Relaxed surfaces of Si2Se (Imma)

Miller indices refer to the conventional cell with roughly a = 3.9 Å, b = 3.6 Å, c = 21.0 Å. A slab's termination, or an adsorbate's site, needn't be the most stable one. Unless it was free, the lattice is the bulk crystal's, which may come from another functional.

A (001) slab (2 Se and 4 Si atoms), relaxed in r2SCAN:
6
Lattice="3.603 0 0 0 3.9228 0 0 0 20.8995" pbc="T T F"
Se 2.702 0 6.953
Si 0.901 0 8.411
Si 0.901 1.961 9.726
Si 2.702 1.961 11.173
Si 2.702 0 12.489
Se 0.901 0 13.946
